Relaxed structures: amorphous Ga30As15Se55

A learned potential made each cell by melting and quenching, and DFT then relaxed it at 0 K.

A cell of the glass, with its volume free (As15Ga29Se54), relaxed in r2SCAN+rVV10:
98
Lattice="13.876 0 0 0 13.876 0 0 0 13.876" pbc="T T T"
Se 0.817 9.858 0.276
Se 12.057 7.801 0.539
Se 9.406 13.676 0.452
Ga 2.358 11.57 0.653
As 6.544 9.582 0.778
Se 1.962 5.9 1.159
Ga 9.4 11.42 1.477
Ga 1.274 8.179 1.798
Ga 3.967 0.991 1.908
Se 6.102 13.807 1.911
Se 13.186 1.667 2.066
Se 5.769 6.152 2.127
Se 2.09 13.256 2.373
As 12.465 3.917 2.49
Ga 11.584 8.797 2.668
Se 7.302 10.834 2.732
Se 11.378 11.165 2.678
Ga 3.597 6.462 3.062
Se 3.174 8.953 3.149
Se 10.15 3.688 3.254
Se 9.658 7.445 3.536
Se 13.584 7.675 3.615
Se 3.85 2.174 3.965
As 13.244 2.461 4.316
Ga 7.924 9.004 4.307
As 10.809 1.772 4.574
Se 2.339 5.283 4.678
Se 5.928 7.838 4.84
Ga 1.378 9 4.81
Ga 2.19 12.654 4.762
Se 7.124 4.119 5.002
Se 0.317 11.172 4.997
Se 4.514 12.06 5.101
Ga 5.049 0.602 5.198
Se 7.441 0.358 5.644
Se 12.08 5.444 5.813
Ga 10.414 7.181 5.86
Se 8.751 10.521 5.934
Ga 6.597 6.052 6.292
Se 1.196 0.366 6.412
Se 11.593 9.217 6.493
Ga 7.881 2.612 6.599
Se 11.336 12.891 6.659
Ga 2.919 6.199 6.778
Se 10.291 2.675 6.867
Se 2.165 8.518 6.991
Ga 13.608 12.371 7.192
Se 4.432 1.689 7.355
Se 8.655 6.867 7.544
Ga 5.222 11.592 7.456
As 7.288 12.99 7.747
As 13.429 8.397 7.754
Ga 7.94 9.257 7.768
Se 4.882 5.621 7.931
Se 5.469 9.195 7.913
As 12.743 5.972 7.997
Ga 11.037 0.736 8.207
Ga 2.75 0.219 8.279
Se 1.076 5.032 8.301
Se 13.088 1.839 8.873
As 5.843 0.712 9.047
Se 7.091 2.789 8.958
Se 3.523 12.034 9.057
As 0.244 11.65 9.503
Se 8.226 10.391 9.875
As 12.364 8.598 9.994
As 11.753 11.015 9.969
Se 9.578 0.021 10.208
Se 10.192 3.861 10.154
Se 2.22 1.512 10.312
Ga 6.22 9.167 10.301
Ga 0.199 0.068 10.507
Ga 0.93 5.934 10.616
Se 6.511 6.718 10.597
Ga 8.593 2.157 10.802
Ga 12.275 2.841 10.902
Se 10.174 7.734 10.953
Se 0.521 8.22 11.185
Se 2.925 5.015 11.46
Ga 10.678 5.544 11.807
Se 4.425 9.619 11.885
Se 13.03 4.805 12.104
Se 5.702 13.08 12.077
Ga 3.419 0.504 12.289
Ga 10.788 13.384 12.314
Se 12.736 0.997 12.432
Se 11.715 11.197 12.369
Se 1.919 12.582 12.425
Se 7.444 2.61 12.779
As 6.846 6.928 12.903
As 3.39 6.621 13.16
Ga 10.007 8.059 13.39
Se 8.616 10.074 13.414
As 4.938 11.225 13.555
Ga 7.059 0.461 13.716
Se 9.009 5.818 13.686
As 5.338 5.194 13.82
Se 3.412 2.245 13.86

A cell of the glass, with its volume free (As15Ga31Se56), relaxed in r2SCAN+rVV10:
102
Lattice="14.0262 0 0 0 14.0262 0 0 0 14.0262" pbc="T T T"
Ga 8.338 10.623 0.01
Se 9.09 13.076 0.159
Ga 3.282 1.703 0.367
Se 4.913 6.45 0.757
Se 1.427 0.399 0.871
Se 3.375 10.996 1.005
Se 12.077 7.793 1.143
Se 11.958 4.003 1.304
As 7.108 5.098 1.338
Ga 10.554 6.004 1.505
Se 1.135 5.315 1.585
Se 12.056 11.373 1.574
Se 8.355 2.368 1.871
Se 4.342 3.02 2.07
Se 12.123 0.621 2.223
Se 8.395 9.63 2.178
Ga 10.35 12.997 2.242
Ga 3.4 5.261 2.315
Ga 2.718 13.021 2.287
Ga 10.753 9.506 2.421
Ga 10.624 2.463 2.588
Ga 13.929 7.282 2.664
Se 1.201 9.21 2.898
Ga 13.663 4.114 3.131
Se 4.978 13.24 3.101
As 7.396 6.411 3.507
Ga 5.102 1.442 3.839
Se 9.684 5.703 3.782
As 7.42 2.219 4.059
As 6.203 4.374 4.218
Se 3.856 6.528 4.34
Se 9.127 12.847 4.253
Se 0.655 2.394 4.356
Se 1.611 12.431 4.448
Ga 12.739 1.065 4.61
Se 13.255 6.033 4.631
Ga 2.382 8.551 4.808
Se 11.268 9.52 4.776
Se 10.87 2.639 4.99
Ga 11.12 7.253 5.096
Se 4.489 9.964 5.079
Ga 9.25 0.877 5.386
As 3.621 12.182 5.721
Se 4.514 1.833 6.083
Se 12.541 13.251 6.13
As 3.125 5.076 6.172
As 5.39 4.06 6.53
Se 6.595 7.144 6.528
Se 1.283 8.008 6.808
Se 7.941 10.865 6.934
Ga 0.737 13.457 6.901
Ga 5.972 9.379 7.058
Se 10.629 6.197 7.233
Se 8.433 0.725 7.608
Se 2.021 11.441 7.6
As 3.31 7.052 7.68
Ga 8.334 6.631 8.002
Se 1.404 1.315 8.13
Se 11.873 2.984 8.054
Se 8.132 4.244 8.625
Se 11.724 9.646 8.734
Se 5.164 13.604 8.729
Se 0.283 5.319 8.818
Ga 9.403 10.155 8.857
Ga 6.806 11.925 8.851
Ga 13.322 1.537 9.208
Se 4.472 3.246 9.234
Ga 10.95 7.486 9.34
Se 5.281 9.943 9.325
Ga 9.921 13.949 9.269
Ga 3.694 11.852 9.386
Se 12.29 13.29 9.641
Ga 10.301 3.681 9.657
As 2.342 6.144 9.778
Se 8.578 8.083 9.918
Ga 6.354 4.377 10.258
As 1.962 8.57 10.272
Se 8.746 12.053 10.331
As 3.624 1.825 10.917
Ga 13.376 4.909 10.954
Se 11.027 5.598 11.012
Se 9.738 1.703 11.081
Se 5.614 6.457 11.078
As 13.769 8.161 11.305
Se 13.6 2.459 11.51
Se 2.861 12.352 11.627
As 5.915 1.193 11.693
As 12.633 13.278 12.061
Se 3.304 8.484 12.244
Se 6.753 3.332 12.471
As 11.634 1.461 12.602
Se 2.913 3.44 12.646
Se 0.378 6.242 12.62
Se 6.412 10.61 12.616
Se 10.116 9.714 12.654
Ga 4.845 5.009 12.795
Se 13.816 9.946 12.901
Ga 2.12 10.372 13.001
Ga 11.044 11.77 13.306
Ga 4.727 12.073 13.291
Se 5.381 0.372 13.922
Se 8.758 6.132 13.977

A cell of the glass, with its volume free (As15Ga29Se54), relaxed in r2SCAN+rVV10:
98
Lattice="13.8523 0 0 0 13.8523 0 0 0 13.8523" pbc="T T T"
Se 0.896 10.604 0.045
Se 0.26 0.385 0.179
Ga 9.067 1.664 0.194
Se 0.801 5.141 0.165
Se 3.941 6.649 0.307
As 1.587 7.379 0.306
Se 10.378 6.578 0.445
Ga 9.303 8.79 0.466
Se 10.215 13.436 0.589
Se 4.767 10.646 1.511
As 11.757 2.513 1.942
Ga 2.319 10.678 1.95
Se 9.424 2.944 2.191
Se 5.397 3.806 2.353
Se 8.031 12.656 2.387
Se 4.642 0.091 2.488
Ga 0.898 4.542 2.476
Se 8.895 9.648 2.613
As 6.914 0.998 2.693
Ga 4.332 5.984 2.659
Se 1.397 2.244 2.785
Ga 10.994 6.339 2.831
Se 12.614 8.044 3.104
Ga 3.723 2.247 3.238
Se 12.437 4.377 3.362
Se 1.82 12.547 3.539
Se 5.997 7.349 3.577
Se 2.227 8.928 3.616
Ga 4.62 9.223 3.569
Se 11.881 11.928 3.704
Ga 10.989 9.568 3.797
Se 2.272 5.868 3.902
Se 9.016 5.971 4.027
Ga 4.037 12.724 4.635
As 7.752 11.996 4.689
Ga 0.046 11.876 5.145
As 6.933 0.384 5.277
Ga 10.181 12.681 5.284
Se 10.509 1.323 5.425
Se 5.22 10.735 5.358
Se 3.816 2.431 5.639
Se 7.399 3.418 5.717
Ga 9.654 6.795 6.129
Se 10.049 9.262 6.053
As 4.695 0.378 6.439
Se 0.21 9.939 6.397
Se 0.331 0.106 6.502
Se 1.007 4.191 6.592
As 8.427 1.639 6.868
Se 11.284 5.482 7.232
Ga 11.946 0.507 7.262
Ga 11.928 10.03 7.447
As 0.574 6.32 7.696
Se 7.741 6.83 7.746
Se 10.678 12.302 7.654
Ga 6.928 4.536 7.823
Se 2.638 7.515 7.934
Se 2.935 11.664 8.114
Se 4.595 4.253 8.375
Ga 0.638 3.087 8.663
Ga 1.379 13.305 8.712
Ga 9.584 5.55 8.891
Se 12.207 2.186 8.98
Se 2.439 1.573 9.21
Se 8.479 3.497 9.341
As 4.182 6.35 9.365
Se 8.6 9.825 9.396
Se 12.479 9.011 9.483
Ga 4.484 11.964 9.882
As 6.738 13.037 9.885
Se 0.466 5.21 9.969
Se 4.953 9.528 10.133
Se 6.058 1.403 10.245
Se 13.752 12.479 10.483
Ga 10.402 8.895 10.585
Se 10.134 13.699 10.7
Ga 12.362 0.627 10.945
Se 10.308 6.446 11.006
As 2.596 5.603 11.109
Ga 7.127 9.842 11.201
Ga 3.898 1.331 11.304
As 1.585 7.807 11.695
As 3.255 9.634 11.947
Se 3.619 12.878 12.052
Se 7.118 12.073 12.192
Se 10.011 3.058 12.304
As 13.682 2.08 12.414
Ga 9.582 12.217 12.446
Se 6.599 5.049 12.523
Ga 1.248 12.616 12.562
Ga 8.94 5.265 12.723
Se 10.727 10.067 12.772
Se 3.416 2.774 13.071
Se 7.164 8.369 13.089
As 12.067 3.635 13.499
Ga 4.825 8.876 13.723
Se 6.776 1.132 13.816
Ga 5.636 3.269 13.757

A cell of the glass, with its volume free (As15Ga31Se56), relaxed in r2SCAN+rVV10:
102
Lattice="14.0794 0 0 0 14.0794 0 0 0 14.0794" pbc="T T T"
Se 13.568 12.56 0.038
Se 5.765 13.899 0.025
Se 0.012 5.622 0.06
Se 2.876 10.99 0.221
Ga 11.713 14.048 0.227
Se 11.667 8.561 0.372
As 13.747 3.177 0.505
Ga 11.705 6.126 0.49
Se 3.546 4.361 0.647
Ga 4.115 9.034 0.693
Se 8.228 2.555 1.067
Ga 10.747 2.733 1.288
Se 6.948 5.835 1.404
Ga 7.748 8.107 1.715
Se 6.036 9.694 1.882
Se 2.338 7.916 1.998
As 1.363 2.574 2.197
Se 11.129 4.805 2.358
Se 11.562 0.749 2.542
Ga 3.116 5.672 2.554
Se 8.591 11.615 2.854
Se 9.593 7.813 3.112
Se 1.164 13.127 3.268
Ga 13.893 1.139 3.497
Se 1.188 4.5 3.648
Se 4.929 12.231 3.569
Se 4.214 1.945 3.757
As 13.532 8.877 3.802
Se 12.207 10.881 3.76
Se 7.849 0.576 3.863
As 3.274 9.282 3.859
Ga 9.965 10.007 3.941
Ga 3.344 13.817 4.352
Se 4.579 5.739 4.492
As 7.184 12.52 4.577
Ga 3.198 3.787 5.012
Se 12.342 7.293 5.133
Ga 6.222 1.654 5.196
As 1.237 9.682 5.376
As 2.81 7.543 5.538
Ga 0.803 12.155 5.51
Se 13.275 1.49 5.767
Se 7.172 3.676 5.841
Se 7.856 6.672 6.344
Se 9.765 10.244 6.46
Se 2.532 13.43 6.636
Se 11.393 4.286 6.736
Ga 1.258 1.485 6.914
Ga 7.838 8.897 6.863
Ga 11.56 8.629 6.967
Se 5.578 0.255 7.108
Se 2.677 3.354 7.235
Se 5.871 10.071 7.216
Se 12.965 12.229 7.223
Ga 4.3 8.286 7.417
As 13.554 9.889 7.505
Ga 9.662 5.699 7.555
Se 9.329 0.826 7.929
Ga 7.667 2.653 7.904
Se 0.655 6.685 8.02
As 8.007 13.019 8.328
Ga 12.715 5.412 8.351
Se 4.92 5.993 8.367
As 5.536 1.907 8.856
Se 11.017 7.244 8.887
Se 1.096 1.014 9.35
Se 8.652 4.382 9.376
Ga 2.663 6.374 9.413
Ga 13.772 13.125 9.361
Ga 0.621 9.219 9.51
Se 3.016 8.837 9.564
Se 9.423 11.703 9.862
Ga 6.775 5.761 10.005
As 6.583 0.223 10.312
Se 11.987 0.302 10.403
Se 7.821 7.945 10.355
Se 12.678 4.259 10.583
Se 0.683 11.454 10.859
Ga 13.64 2.038 11.036
Se 2.51 4.934 11.235
Se 5.838 11.096 11.194
Se 13.515 7.887 11.265
Se 8.469 1.314 11.401
Ga 9.972 13.391 11.378
Ga 0.315 5.577 11.704
Se 3.149 13.686 11.703
As 9.803 7.981 12.025
As 4.97 0.995 12.141
Se 6.298 4.427 12.057
Ga 6.469 9.045 12.108
As 12.827 11.151 12.368
Se 10.091 5.586 12.664
Se 4.485 7.773 12.704
Ga 4.386 11.953 12.824
Se 0.997 2.069 12.973
Se 11.249 2.041 13.105
As 13.807 9.075 13.392
Se 8.393 9.154 13.594
Ga 8.06 0.569 13.725
Ga 8.114 4.598 13.746
Ga 5.166 5.748 13.794
Se 9.674 12.785 13.759

A cell of the glass, with its volume free (As15Ga29Se54), relaxed in r2SCAN+rVV10:
98
Lattice="13.7815 0 0 0 13.7815 0 0 0 13.7815" pbc="T T T"
Ga 2.47 1.108 0.04
Se 1.873 3.541 0.374
Ga 4.902 6.697 0.464
Se 11.251 8.597 0.519
Se 6.624 8.323 0.58
As 11.439 4.56 0.752
Se 7.334 12.383 0.789
Ga 8.875 0.426 0.887
As 9.217 10.91 1.069
Ga 13.382 9.151 1.554
Se 13.117 1.079 1.801
Se 2.371 13.418 1.923
Se 9.702 5.662 2.039
As 11.309 2.506 2.136
Se 0.298 6.961 2.181
Se 3.359 9.776 2.21
Ga 3.198 3.741 2.418
Se 5.049 2.238 2.585
Se 4.221 5.979 2.744
As 10.825 12.176 2.652
Ga 2.414 7.692 2.903
As 8.471 9.441 2.968
Se 9.522 0.341 3.203
Se 13.699 10.864 3.212
As 8.857 3.843 3.371
As 4.007 0.302 3.535
As 6.42 10.663 3.562
Se 1.447 3.159 3.949
As 11.005 3.183 4.511
Se 12.22 5.232 4.505
Se 11.279 8.424 4.456
As 9.885 10.721 4.564
As 7.581 5.369 4.883
Ga 13.497 9.331 5.002
Se 6.03 8.828 5.121
As 2.663 1.643 5.28
Se 1.901 8.291 5.304
Se 7.531 12.074 5.292
Se 0.603 0.253 5.717
As 6.48 3.276 5.754
Se 3.388 11.406 5.799
Ga 10.306 7.619 6.513
Ga 7.124 10.172 6.745
Ga 13.023 5.096 6.785
Se 8.957 5.694 6.792
Se 8.393 2.452 6.89
Ga 1.409 11.979 6.945
Se 13.121 10.641 7.029
Se 4.877 6.515 7.143
Ga 2.491 6.846 7.178
Se 1.479 4.765 7.3
Se 5.135 0.71 7.412
As 4.908 4.137 7.609
Se 9.375 9.57 7.636
Se 11.99 3.039 7.698
Ga 0.042 1.457 7.786
Ga 4.3 12.343 7.814
Ga 7.39 0.677 8.139
Se 11.99 6.892 8.137
Se 9.146 12.831 8.137
Ga 13.336 8.844 8.729
Se 5.827 10.675 8.733
Se 1.859 2.072 9.156
Se 1.905 8.355 9.184
Se 2.231 11.993 9.23
Se 6.479 3.935 9.406
Se 12.561 13.767 9.381
Ga 7.69 11.925 9.777
Ga 9.591 8.904 10.042
Ga 11.969 2.288 10.073
As 8.657 6.621 10.235
Ga 1.127 0.154 10.264
Se 6.369 7.657 10.305
Se 3.092 4.861 10.449
Se 9.667 2.99 10.472
Se 11.874 9.824 10.454
Se 6.865 0.246 10.642
Ga 5.408 5.504 10.817
Ga 1.747 6.758 11.081
Se 8.431 10.467 11.558
Ga 8.809 1.126 11.716
Se 13.283 6.345 11.651
Se 13.036 3.027 12.043
Se 4.374 10.736 12.075
Se 4.185 1.321 12.229
Ga 6.263 9.307 12.228
Ga 12.717 8.517 12.389
Ga 3.646 3.595 12.511
Se 9.084 6.31 12.527
Se 0.848 13.42 12.603
Ga 9.767 4.005 12.774
Se 10.534 13.518 12.867
Se 5.731 4.745 13.122
Ga 12.681 0.976 13.173
Se 2.761 7.258 13.266
Se 0.551 10.142 13.297
Ga 2.943 9.631 13.631
Se 7.967 2.401 13.663

A cell of the glass, with its volume free (As15Ga31Se56), relaxed in r2SCAN+rVV10:
102
Lattice="13.9986 0 0 0 13.9986 0 0 0 13.9986" pbc="T T T"
Se 6.237 10.58 0.035
Se 9.198 0.141 0.117
Ga 11.083 1.798 0.103
Se 0.374 11.012 0.245
Se 7.612 3.452 0.447
Ga 12.179 12.095 0.384
Ga 10.387 8.707 0.511
Ga 5.375 4.611 0.611
Se 12.326 7.403 0.623
As 7.095 1.09 0.988
Ga 6.587 8.51 1.089
Se 1.975 7.389 1.208
Se 11.105 3.831 1.309
Se 12.57 0.276 1.435
Ga 13.929 8.891 1.466
Se 10.4 10.94 1.582
As 2.642 0.124 1.671
Ga 2.532 3.932 1.654
Se 8.739 7.425 1.714
As 0.702 5.532 2.084
Se 3.048 10.717 2.32
As 1.18 12.233 2.317
Se 1.332 1.998 2.361
As 9.097 3.797 2.536
Se 4.572 4.839 2.914
Ga 3.833 7.167 2.929
As 5.993 12.666 2.879
Se 5.613 8.644 3.24
Se 9.019 1.554 3.414
Ga 11.341 0.839 3.532
As 5.123 0.931 3.544
Se 13.608 9.522 3.783
Ga 11.425 10.541 3.77
Se 11.371 5.966 4.099
Ga 9.455 7.318 4.108
Se 8.006 12.37 4.07
As 3.031 13.784 4.155
As 4.207 11.575 4.265
As 0.977 5.711 4.592
Se 2.4 7.656 4.802
Se 11.468 12.747 4.917
Ga 13.142 7.307 4.962
Se 12.27 2.366 5.092
Se 7.817 6.044 5.249
Se 9.743 9.505 5.224
As 0.33 1.294 5.59
Se 6.112 1.248 5.725
As 13.796 12.794 5.67
As 9.276 4.422 6.244
Ga 7.461 13.219 6.258
Se 3.841 3.538 6.963
Se 13.273 8.493 7.072
Se 5.527 7.07 7.242
Ga 3.239 7.494 7.155
Ga 11.044 9.121 7.341
Se 6.041 11.609 7.261
Se 9.229 0.331 7.374
As 11.102 5.724 7.443
Ga 4.382 1.228 7.486
Se 3.019 9.78 7.7
Se 2.491 13.679 7.761
Ga 0.594 1.492 8.039
Ga 5.642 4.886 8.024
Ga 13.01 12.412 7.958
Se 1.509 6.045 8.054
Se 7.92 4.14 8.316
Se 10.891 11.246 8.537
Se 9.679 7.505 8.625
Se 11.581 3.809 8.768
Ga 8.039 1.696 8.857
Ga 2.738 4.27 9.039
Se 12.559 0.529 9.073
Se 0.484 11.129 9.435
Ga 5.95 12.612 9.371
Se 5.691 1.062 9.493
Ga 4 9.627 9.81
Se 1.375 2.651 9.943
As 0.739 7.444 10.118
Ga 2.123 12.849 10.102
Se 6.25 8.635 10.221
Se 4.787 4.723 10.376
Ga 12.306 10.858 10.536
Se 7.955 12.093 10.666
Se 4.179 11.799 10.887
Se 9.059 1.927 10.964
Ga 12.151 4.569 10.994
Ga 10.544 7.593 10.957
Ga 13.236 0.353 11.386
Ga 4.888 6.935 11.41
Se 12.657 8.704 11.41
Se 2.801 8.218 11.481
Se 0.318 5.616 11.57
Ga 7.912 0.172 11.986
Se 10.221 5.532 11.985
Ga 7.199 10.117 11.966
Se 11.542 12.641 12.085
Se 1.439 13.896 12.096
Se 9.523 9.383 12.292
Se 12.678 2.492 12.417
Se 5.797 0.517 13.082
Se 3.558 3.616 13.53
Se 6.165 6.629 13.466
